Relaxed surfaces of GeLiBi3In4 (P-43m)

Miller indices refer to the conventional cell with roughly a = 6.6 Å. A slab's termination, or an adsorbate's site, needn't be the most stable one. Unless it was free, the lattice is the bulk crystal's, which may come from another functional.

A (110) slab (18 Bi, 6 Ge, 24 In and 6 Li atoms), relaxed in r2SCAN+rVV10 with the first 26 atoms held:
54
Lattice="9.3277 0 0 0 13.1913 0 0 0 28.4515" pbc="T T F"
In 4.664 5.088 11.894
In 4.664 11.684 11.894
Bi 2.332 3.298 12.094
Bi 6.996 3.298 12.094
Bi 2.332 9.893 12.094
Bi 6.996 9.893 12.094
In 0 5.088 12.295
In 0 11.684 12.295
Ge 0 0 14.426
Bi 4.664 0 14.426
In 2.132 1.507 14.426
In 7.196 1.507 14.426
Li 4.664 3.298 14.426
Ge 0 6.596 14.426
Bi 4.664 6.596 14.426
In 2.132 8.103 14.426
In 7.196 8.103 14.426
Li 4.664 9.893 14.426
In 0 5.088 16.558
In 0 11.684 16.558
Bi 2.332 3.298 16.758
Bi 6.996 3.298 16.758
Bi 2.332 9.893 16.758
Bi 6.996 9.893 16.758
In 4.664 5.088 16.958
In 4.664 11.684 16.958
Bi 2.384 9.644 7.144
Bi 6.944 9.644 7.144
Bi 1.991 3.815 7.749
Bi 7.337 3.815 7.749
In 0 10.97 8.056
In 4.664 11.145 8.098
In 4.664 4.721 8.337
Bi 0 6.088 9.423
In 2.548 1.603 9.602
In 6.779 1.603 9.602
In 2.374 8.113 9.631
In 6.954 8.113 9.631
Ge 4.664 0.023 9.712
Bi 0 0.064 9.841
Ge 4.664 6.812 9.92
Li 0 3.141 9.997
Li 0 8.049 11.879
Li 0 1.473 16.885
In 2.516 7.572 18.52
In 6.811 7.572 18.52
Li 0 9.431 18.617
In 2.59 0.993 18.66
In 6.737 0.993 18.66
Bi 0 6.309 19.293
Bi 0 12.874 19.27
Ge 4.664 6.307 19.387
Ge 4.664 12.705 19.427
In 4.664 3.402 19.741

A (110) slab (9 Bi, 3 Ge, 12 In and 3 Li atoms), relaxed in r2SCAN+rVV10 with the first 13 atoms held:
27
Lattice="6.5956 0 0 0 9.3277 0 0 0 28.2511" pbc="T T F"
In 1.507 4.664 11.693
Bi 3.298 2.332 11.894
Bi 3.298 6.996 11.894
In 1.507 0 12.094
Ge 0 0 14.226
In 5.088 2.132 14.226
Bi 0 4.664 14.226
Li 3.298 4.664 14.226
In 5.088 7.196 14.226
In 1.507 0 16.357
Bi 3.298 2.332 16.558
Bi 3.298 6.996 16.558
In 1.507 4.664 16.758
Bi 2.751 1.91 7.577
Bi 2.751 7.417 7.577
In 2.027 4.664 8.081
Bi 0.492 0 9.242
In 5.029 2.448 9.413
In 5.029 6.88 9.413
Ge 6.462 4.664 9.586
Li 3.46 0 9.862
Li 5.09 0 16.713
In 5.46 2.522 18.631
In 5.46 6.806 18.631
Bi 0.321 0 19.088
Ge 0.378 4.664 19.2
In 3.208 4.664 19.555

A (111) slab (9 Bi, 3 Ge, 12 In and 3 Li atoms), relaxed in r2SCAN+rVV10 with the first 9 atoms held:
27
Lattice="9.3277 0 0 4.6638 8.078 0 0 0 25.1774" pbc="T T F"
In 9.328 5.385 11.038
In 2.532 1.462 11.365
In 6.795 1.462 11.365
In 4.664 5.154 11.365
Ge 4.664 2.693 12.235
Bi 9.328 2.693 12.235
Bi 6.996 6.732 12.235
Bi 11.66 6.732 12.235
Li 9.328 5.385 14.139
In 0 0 6.34
In 7.049 4.07 8.233
In 11.606 4.07 8.233
In 9.328 8.016 8.233
Ge 9.328 5.385 8.338
Bi 2.086 1.204 8.389
Bi 7.242 1.204 8.389
Bi 4.664 5.67 8.389
Li 0 0 10.339
In 4.664 2.693 14.815
Ge 0 0 15.333
In 9.328 2.627 15.257
In 6.939 6.764 15.257
In 11.716 6.764 15.257
Bi 4.664 0.081 16.266
Bi 2.402 3.999 16.266
Bi 6.926 3.999 16.266
Li 4.664 2.693 17.666

A (321) slab (18 Bi, 6 Ge, 24 In and 6 Li atoms), relaxed in r2SCAN+rVV10 with the first 22 atoms held:
54
Lattice="11.424 0 0 3.808 14.2482 0 0 0 25.0366" pbc="T T F"
In 6.746 12.765 10.528
In 10.554 5.379 10.831
Bi 7.616 5.598 10.756
Bi 3.808 12.722 10.756
In 2.611 3.053 11.637
Li 5.712 3.053 11.637
Ge 11.424 3.053 11.637
Bi 7.616 10.177 11.637
In 10.554 10.352 11.788
In 2.938 7.677 12.291
Bi 3.808 0.509 12.518
Bi 11.424 7.633 12.518
In 6.746 0.29 12.594
Bi 3.808 5.089 13.4
Li 5.712 12.213 13.4
Ge 11.424 12.213 13.4
In 14.035 12.213 13.4
In 6.746 5.264 13.551
In 10.554 2.588 14.054
Bi 7.616 2.544 14.281
Bi 3.808 9.668 14.281
In 6.746 9.45 14.357
Bi 11.329 2.388 7.319
Bi 11.205 5.384 7.91
Ge 7.201 13.059 7.916
In 2.543 1.365 8.112
In 7.227 3.855 8.158
In 9.719 13.295 8.732
In 2.472 5.797 8.819
Bi 11.063 10.552 8.871
Bi 4.19 3.528 9.123
In 13.903 10.409 9.545
Ge 3.601 8.049 9.698
Bi 7.553 1.218 9.89
In 10.536 1.245 9.9
Li 9.526 8.087 10.076
In 6.132 8.044 10.35
Li 12.216 12.774 10.632
Li 12.219 4.95 13.564
Ge 7.806 7.13 15.063
In 2.738 0.061 15.283
In 10.485 7.045 15.335
Bi 15.017 14.215 15.351
In 10.149 11.235 15.469
Ge 4.121 2.134 16.13
In 2.756 4.419 16.124
Bi 11.243 4.397 16.334
Bi 7.403 11.629 16.263
In 2.392 8.556 16.529
Li 9.509 1.919 16.727
In 5.935 6.805 16.778
In 6.573 1.866 17.088
Bi 11.117 9.163 17.256
Bi 3.539 6.445 18.178

A (210) slab (12 Bi, 4 Ge, 16 In and 4 Li atoms), relaxed in r2SCAN+rVV10 with the first 15 atoms held:
36
Lattice="6.5956 0 0 0 14.7483 0 0 0 26.9327" pbc="T T F"
In 5.088 13.821 11.528
In 1.507 6.573 11.781
Bi 0 1.475 12.329
Li 3.298 1.475 12.329
Bi 3.298 8.849 12.329
In 1.507 11.125 12.876
In 5.088 3.877 13.129
Ge 0 5.899 13.803
Bi 3.298 13.273 13.803
In 5.088 7.921 14.477
In 1.507 0.674 14.731
Bi 3.298 2.95 15.278
Bi 0 10.324 15.278
Li 3.298 10.324 15.278
In 1.507 5.225 15.825
Ge 0.352 3.062 7.562
In 5.127 1.401 8.329
In 5.55 4.821 9.031
Bi 0.261 7.44 9.197
Bi 3.107 14.447 9.355
In 2.618 11.265 9.495
In 1.452 2.164 9.873
In 5.29 9.674 10.308
Ge 0.151 11.858 10.681
Bi 3.254 4.361 10.805
Li 5.065 6.658 11.509
In 4.987 12.653 16.152
Ge 6.455 14.729 16.716
Bi 3.4 7.297 16.88
In 5.102 2.103 17.496
In 1.82 9.683 17.504
Li 3.636 4.607 18.029
In 1.945 14.307 18.223
Bi 0.522 4.105 18.432
Bi 3.472 11.841 18.584
Bi 2.725 2.094 19.436

A (100) slab (12 Bi, 4 Ge, 16 In and 4 Li atoms), relaxed in r2SCAN+rVV10 with the first 14 atoms held:
36
Lattice="6.5956 0 0 0 13.1913 0 0 0 27.6513" pbc="T T F"
Bi 3.298 0 12.035
Bi 0 3.298 12.035
Li 3.298 3.298 12.035
Bi 3.298 6.596 12.035
Bi 0 9.893 12.035
Li 3.298 9.893 12.035
In 1.507 1.507 13.826
In 5.088 5.088 13.826
In 1.507 8.103 13.826
In 5.088 11.684 13.826
Ge 0 0 15.333
Bi 3.298 3.298 15.333
Ge 0 6.596 15.333
Bi 3.298 9.893 15.333
Ge 0.305 0.306 8.522
In 5.064 5.065 8.523
Ge 0.305 6.901 8.522
In 5.064 11.66 8.523
Bi 3.053 3.053 8.685
Bi 3.053 9.649 8.685
In 5.124 1.485 10.192
In 1.485 5.125 10.192
In 5.124 8.081 10.192
In 1.485 11.72 10.192
In 5.073 1.528 16.874
In 1.528 5.073 16.874
In 5.073 8.123 16.874
In 1.528 11.669 16.874
Li 3.353 3.355 18.524
Li 3.353 9.95 18.524
Bi 6.358 3.6 18.816
Bi 3.601 6.358 18.816
Bi 6.358 10.195 18.816
Bi 3.601 12.954 18.816
In 1.017 1.015 18.856
In 1.017 7.611 18.856

A (211) slab (24 Bi, 8 Ge, 32 In and 8 Li atoms), relaxed in r2SCAN+rVV10 with the first 28 atoms held:
72
Lattice="11.424 0 0 0 18.6553 0 0 0 25.2306" pbc="T T F"
In 2.938 0 11.038
In 2.938 9.328 11.038
Bi 0 0 11.269
Ge 0 4.664 11.269
In 2.611 4.664 11.269
Li 5.712 4.664 11.269
Bi 0 9.328 11.269
Ge 0 13.991 11.269
In 2.611 13.991 11.269
Li 5.712 13.991 11.269
Bi 3.808 2.332 12.615
Bi 3.808 6.996 12.615
Bi 3.808 11.66 12.615
Bi 3.808 16.323 12.615
In 6.746 2.132 12.731
In 6.746 7.196 12.731
In 6.746 11.459 12.731
In 6.746 16.524 12.731
In 10.554 4.664 13.73
In 10.554 13.991 13.73
Li 1.904 0 13.962
Ge 7.616 0 13.962
In 10.227 0 13.962
Bi 7.616 4.664 13.962
Li 1.904 9.328 13.962
Ge 7.616 9.328 13.962
In 10.227 9.328 13.962
Bi 7.616 13.991 13.962
Bi 11.27 1.555 7.138
Bi 11.27 17.1 7.138
In 6.756 4.589 7.703
In 6.756 14.066 7.703
In 2.511 2.188 8.064
In 2.511 16.467 8.064
In 1.757 7.094 8.438
Ge 3.368 9.328 8.376
In 1.757 11.561 8.438
Ge 3.889 0 8.529
Bi 3.699 4.798 8.503
Bi 3.699 13.858 8.503
Li 9.384 0 9.068
In 5.989 9.328 9.078
In 6.356 0 9.318
Bi 7.542 6.853 9.79
Bi 7.542 11.802 9.79
Bi 7.661 2.52 9.911
In 10.68 2.506 9.928
In 10.596 6.816 9.934
In 10.596 11.839 9.934
Bi 7.661 16.135 9.911
In 10.68 16.15 9.928
Li 8.498 9.328 11.256
In 2.852 2.661 15.426
In 2.852 15.994 15.426
Bi 11.304 2.364 15.487
Bi 11.131 6.987 15.53
Bi 11.131 11.668 15.53
Bi 11.304 16.291 15.487
In 3.169 6.861 15.586
In 3.169 11.794 15.586
In 5.758 0 15.744
In 6.765 9.328 16.436
Li 9.509 4.473 16.456
In 6.327 5.549 16.468
In 6.327 13.106 16.468
Li 9.509 14.182 16.456
Bi 3.26 0 16.915
Ge 3.825 4.703 16.98
Ge 3.825 13.953 16.98
Bi 3.853 9.328 17.059
Bi 8.61 7.127 17.539
Bi 8.61 11.528 17.539

A (311) slab (36 Bi, 12 Ge, 48 In and 12 Li atoms), relaxed in r2SCAN+rVV10 with the first 44 atoms held:
108
Lattice="16.156 0 0 -5.3853 17.8611 0 0 0 26.5629" pbc="T T F"
In 1.462 0.441 11.036
In -1.231 9.371 11.036
In -0.231 4.801 11.207
In -2.924 13.732 11.207
In 9.54 0.232 11.378
In 8.078 5.081 11.378
In 6.847 9.162 11.378
In 5.385 14.011 11.378
Li 2.693 5.683 11.747
Li 0 14.614 11.747
Bi 1.346 2.842 12.742
Bi 9.424 2.842 12.742
Bi 0 7.307 12.742
Ge 8.078 7.307 12.742
Bi -1.346 11.772 12.742
Bi 6.732 11.772 12.742
Bi -2.693 16.237 12.742
Ge 5.385 16.237 12.742
In 12.233 3.688 13.025
In 9.54 12.619 13.025
In 10.539 8.049 13.196
In 7.847 16.979 13.196
In 4.155 3.479 13.367
In 2.693 8.328 13.367
In 1.462 12.41 13.367
In 0 17.259 13.367
Li 0 0 13.736
Li -2.693 8.931 13.736
Ge 5.385 1.624 14.73
Bi 13.463 1.624 14.73
Bi 4.039 6.089 14.73
Bi 12.117 6.089 14.73
Ge 2.693 10.554 14.73
Bi 10.771 10.554 14.73
Bi 1.346 15.02 14.73
Bi 9.424 15.02 14.73
In 6.847 6.936 15.014
In 4.155 15.866 15.014
In 7.847 2.366 15.185
In 5.154 11.296 15.185
In 0 2.645 15.356
In -1.231 6.726 15.356
In -2.693 11.575 15.356
In -3.923 15.657 15.356
In 4.235 15.947 8.244
In 4.23 5.942 8.43
Bi 10.281 1.021 8.588
Ge 2.275 1.34 8.649
Bi 9.086 4.987 8.602
Ge -0.154 9.624 8.574
Bi 7.645 9.763 8.605
Bi 6.404 13.844 8.575
In -0.916 12.161 8.665
Bi -1.481 14.935 8.711
Bi 1.511 4.102 8.809
In 1.488 15.18 8.979
In 1.149 7.044 9.091
In 12.873 1.697 9.774
In 11.565 5.677 9.785
In 2.093 10.354 9.823
In 10.1 10.583 9.775
In 8.957 14.67 9.764
In 4.602 1.609 9.871
Li 9.045 7.585 9.863
Li 5.377 11.306 9.924
Li 7.938 2.482 9.995
Li 6.557 16.614 10.037
Ge 10.758 12.964 10.649
Ge 13.434 4.093 10.696
Bi 4.014 8.32 10.674
Bi 12.046 8.497 10.652
Bi 2.655 13.058 10.748
Bi 9.353 17.448 10.656
Bi 1.314 17.544 10.747
Bi 5.349 4.28 10.764
Li 10.94 3.191 15.941
Li 8.182 12.354 15.895
Ge 0.305 5.003 16.638
Bi -0.921 9.469 16.595
Bi 9.724 0.435 16.692
Bi 8.223 4.937 16.681
Ge -2.401 13.853 16.663
Bi 0.938 0.279 16.922
Bi 6.412 9.208 16.858
Bi 5.151 13.784 16.882
In 4.011 1.196 17.062
In 2.1 10.403 17.27
In 2.737 5.91 17.363
In 9.438 9.876 17.412
In 0.152 14.465 17.373
In 12.715 1 17.53
In 10.94 5.974 17.466
In 8.197 15.097 17.495
Li 2.698 15.848 17.646
Li 5.588 6.114 17.67
In 12.841 8.843 18.038
In 11.674 13.238 18.084
In 14.485 4.415 18.18
In 7.386 0.735 18.409
In 6.51 3.39 18.474
Bi 3.835 8.42 18.639
Bi 2.514 13.011 18.618
Ge 9.333 17.349 18.605
Bi 3.707 3.59 18.908
Bi 9.065 12.517 18.859
Bi -0.26 16.936 18.912
Bi 11.944 3.559 18.979
Ge 10.606 8.108 19.101
